Relaxed point defects in La2O2Se (P-3m1)

Each is one defect in a periodic cell, named by the atoms that it adds and removes. Nearby atoms may have rearranged, and its site needn't be the most stable one. Unless it was free, the lattice is the bulk crystal's, which may come from another functional.

One Se vacancy (La20O20Se9, charge -1, atomic moments summing to 0.5 μB), relaxed in r2SCAN:
49
Lattice="-6.1396 -3.5447 -7.1715 -10.2327 3.5447 0 4.0931 7.0894 -7.1715" pbc="T T T"
La -10.229 5.928 -12.278
La -6.134 5.899 -12.276
La -4.086 2.31 -12.249
O -8.183 4.739 -11.654
O -4.083 4.744 -11.66
O 0 4.73 -11.655
O -12.209 4.77 -11.667
O -12.201 2.323 -9.868
O -8.189 2.376 -9.875
O -4.089 2.453 -9.872
O -10.22 5.92 -9.874
O -6.138 5.917 -9.875
O -2.034 5.907 -9.876
La -10.206 1.174 -9.251
La -6.088 1.154 -9.278
La -12.322 4.693 -9.274
La -8.189 4.726 -9.251
La -6.13 8.29 -9.25
La -4.092 4.742 -9.247
La 0.001 4.713 -9.246
Se -12.289 0.004 -7.186
Se -8.165 -0.031 -7.182
Se -4.102 -0.02 -7.174
Se -10.234 3.547 -7.178
Se -6.137 3.543 -7.178
Se -2.038 3.534 -7.181
Se -8.168 7.102 -7.183
Se -4.108 7.114 -7.174
Se 0.019 7.08 -7.17
La -6.142 -1.207 -5.105
La -8.179 2.34 -5.109
La -12.273 2.37 -5.11
La -4.085 2.357 -5.107
La 0.049 2.387 -5.083
La -6.183 5.927 -5.078
La -2.066 5.91 -5.106
O -10.238 1.176 -4.48
O -6.135 1.166 -4.48
O -2.054 1.163 -4.483
O -8.185 4.629 -4.486
O -4.082 4.707 -4.482
O -0.071 4.759 -4.489
O -8.189 2.339 -2.696
O -4.09 2.345 -2.703
O -0.064 2.31 -2.69
O -12.273 2.351 -2.701
La -6.138 1.184 -2.079
La -2.046 1.154 -2.079
La -8.188 4.771 -2.108

One interstitial Se atom (La20O20Se11, charge -2), loosely relaxed in r2SCAN:
51
Lattice="-6.1396 -3.5447 -7.1715 -10.2327 3.5447 0 4.0931 7.0894 -7.1715" pbc="T T T"
La -4.125 2.344 -12.289
La -10.212 5.865 -12.281
La -6.2 5.951 -12.311
O -12.25 4.418 -11.706
O -8.154 4.652 -11.709
O -4.329 4.889 -11.711
Se -2.045 3.539 -10.786
O -4.344 2.211 -9.878
O -12.288 2.253 -9.872
O -8.216 2.315 -9.92
O -9.984 5.758 -9.854
O -6.176 5.974 -9.864
O -2.038 6.2 -9.857
La -6.195 1.129 -9.264
La -10.235 1.173 -9.265
La -12.273 4.674 -9.292
La -8.12 4.679 -9.26
La 0.041 4.738 -9.286
La -4.116 4.759 -9.288
La -6.133 8.29 -9.245
Se -12.313 0.029 -7.194
Se -8.201 -0.006 -7.178
Se -4.091 -0.003 -7.205
Se -6.113 3.496 -7.207
Se -2.037 3.525 -7.201
Se -10.202 3.553 -7.22
Se -8.192 7.09 -7.187
Se -4.087 7.088 -7.203
Se 0.015 7.079 -7.202
La -6.139 5.818 -5.153
La -2.052 5.882 -5.158
La -6.134 -1.143 -5.105
La -12.215 2.41 -5.141
La -8.175 2.361 -5.131
La -4.067 2.359 -5.147
La -0.005 2.363 -5.148
O -3.841 -2.202 -4.525
O -10.194 1.221 -4.484
O -2.036 1.215 -4.497
O -6.127 1.271 -4.527
O -8.224 4.699 -4.503
O -4.078 4.686 -4.506
O -0.066 4.668 -4.549
O -0.007 2.325 -2.731
O -12.199 2.419 -2.686
O -8.193 2.392 -2.72
O -4.05 2.38 -2.726
La -2.032 1.172 -2.076
La -6.13 1.258 -2.075
La -8.209 4.719 -2.083
Se -10.227 3.555 -0.035
